Relaxed point defects in SrLiCuSe2 (Pnma)

Each is one defect in a periodic cell, named by the atoms that it adds and removes. Nearby atoms may have rearranged, and its site needn't be the most stable one. Unless it was free, the lattice is the bulk crystal's, which may come from another functional.

One interstitial H atom (Cu12HLi12Se24Sr12, charge +1), loosely relaxed in r2SCAN+rVV10:
61
Lattice="-9.6203 0 0 0 0 -10.5494 0 -12.2577 0" pbc="T T T"
Se -6.514 -11.233 -10.315
Se -6.507 -7.144 -10.294
Se -6.508 -3.064 -10.291
Cu -8.964 -11.231 -10.088
Cu -8.953 -7.144 -10.091
Cu -8.959 -3.07 -10.089
Li -5.313 -9.189 -9.574
Li -5.301 -5.106 -9.575
Li -5.319 -1.016 -9.562
Se -9.423 -9.194 -8.658
Se -9.428 -5.105 -8.665
Se -9.425 -1.017 -8.653
Sr -2.338 -11.23 -8.555
Sr -2.335 -7.14 -8.579
Sr -2.336 -3.074 -8.575
Sr -7.178 -11.222 -7.266
Sr -7.173 -7.136 -7.26
Sr -7.182 -3.078 -7.263
Se -4.617 -9.199 -7.16
Se -4.627 -5.104 -7.159
Se -4.624 -1.004 -7.13
Li -0.497 -9.2 -6.245
Li -0.471 -5.106 -6.245
Li -0.493 -1.008 -6.241
Cu -4.186 -11.212 -5.696
Cu -4.102 -7.095 -5.745
Cu -4.098 -3.129 -5.739
Se -1.717 -11.237 -5.489
Se -1.671 -7.143 -5.532
Se -1.667 -3.064 -5.524
Se -7.936 -9.192 -5.003
Se -7.908 -5.103 -5.004
Se -7.924 -1.004 -4.982
Cu -5.516 -9.034 -4.923
Cu -5.513 -1.212 -4.893
Cu -5.466 -5.135 -4.817
Li -9.134 -11.223 -4.279
Li -9.118 -7.134 -4.294
Li -9.113 -3.073 -4.285
Se -4.975 -11.095 -3.366
Se -4.972 -7.188 -3.398
Se -4.965 -3.085 -3.396
H -5.131 -0.463 -3.423
Sr -2.352 -9.144 -3.27
Sr -2.428 -5.117 -3.291
Sr -2.351 -1.058 -3.26
Se -0.212 -11.232 -1.854
Sr -7.347 -9.159 -1.93
Se -0.198 -7.139 -1.863
Sr -7.291 -5.108 -1.95
Se -0.206 -3.069 -1.859
Sr -7.39 -1.045 -1.893
Li -4.321 -7.156 -0.968
Li -4.321 -3.055 -0.96
Li -4.3 -11.223 -0.907
Cu -0.68 -9.181 -0.405
Cu -0.688 -5.11 -0.417
Cu -0.693 -1.022 -0.393
Se -3.128 -5.105 -0.26
Se -3.118 -9.187 -0.24
Se -3.129 -1.016 -0.239

One interstitial H atom (Cu12HLi12Se24Sr12, atomic moments summing to 0.7 μB), loosely relaxed in r2SCAN+rVV10:
61
Lattice="-9.6203 0 0 0 0 -10.5494 0 -12.2577 0" pbc="T T T"
Se -6.499 -11.225 -10.283
Se -6.502 -7.134 -10.311
Se -6.5 -3.045 -10.295
Cu -8.951 -11.232 -10.099
Cu -8.95 -7.138 -10.106
Cu -8.951 -3.044 -10.106
Li -5.302 -9.171 -9.579
Li -5.302 -5.097 -9.587
Li -5.304 -1.009 -9.534
Se -9.423 -9.182 -8.664
Se -9.425 -5.092 -8.67
Se -9.436 -1.01 -8.655
Sr -2.348 -11.214 -8.564
Sr -2.332 -7.131 -8.593
Sr -2.344 -3.067 -8.579
Sr -7.162 -7.137 -7.277
Sr -7.17 -3.072 -7.255
Sr -7.164 -11.205 -7.244
Se -4.624 -9.182 -7.174
Se -4.624 -5.098 -7.183
Se -4.651 -1.011 -7.053
Li -0.503 -9.184 -6.251
Li -0.5 -5.089 -6.256
Li -0.489 -1.005 -6.225
Cu -4.115 -7.141 -5.769
Cu -4.182 -11.222 -5.653
Cu -4.155 -3.103 -5.699
Se -1.706 -11.226 -5.507
Se -1.688 -7.134 -5.543
Se -1.699 -3.046 -5.513
Se -7.95 -9.171 -5.032
Se -7.949 -5.103 -5.036
Se -7.901 -1.008 -4.999
Cu -5.496 -9.059 -4.887
Cu -5.495 -5.218 -4.89
Cu -5.449 -1.09 -4.699
Li -9.132 -11.227 -4.284
Li -9.136 -7.136 -4.306
Li -9.129 -3.046 -4.287
Se -4.965 -10.877 -3.372
Se -4.979 -7.128 -3.404
Se -4.973 -3.372 -3.399
Sr -2.416 -9.139 -3.272
Sr -2.422 -5.128 -3.274
Sr -2.548 -1.004 -3.28
H -5.088 -0.968 -3.2
Sr -7.29 -9.155 -1.976
Sr -7.291 -5.112 -1.982
Se -0.198 -11.226 -1.867
Se -0.187 -7.135 -1.875
Se -0.197 -3.043 -1.872
Sr -7.281 -1.003 -1.949
Li -4.316 -11.193 -0.966
Li -4.311 -7.137 -0.978
Li -4.317 -3.072 -0.978
Cu -0.655 -9.186 -0.429
Cu -0.657 -5.09 -0.437
Cu -0.686 -1.008 -0.434
Se -3.1 -9.169 -0.224
Se -3.103 -5.1 -0.236
Se -3.134 -1.006 -0.234
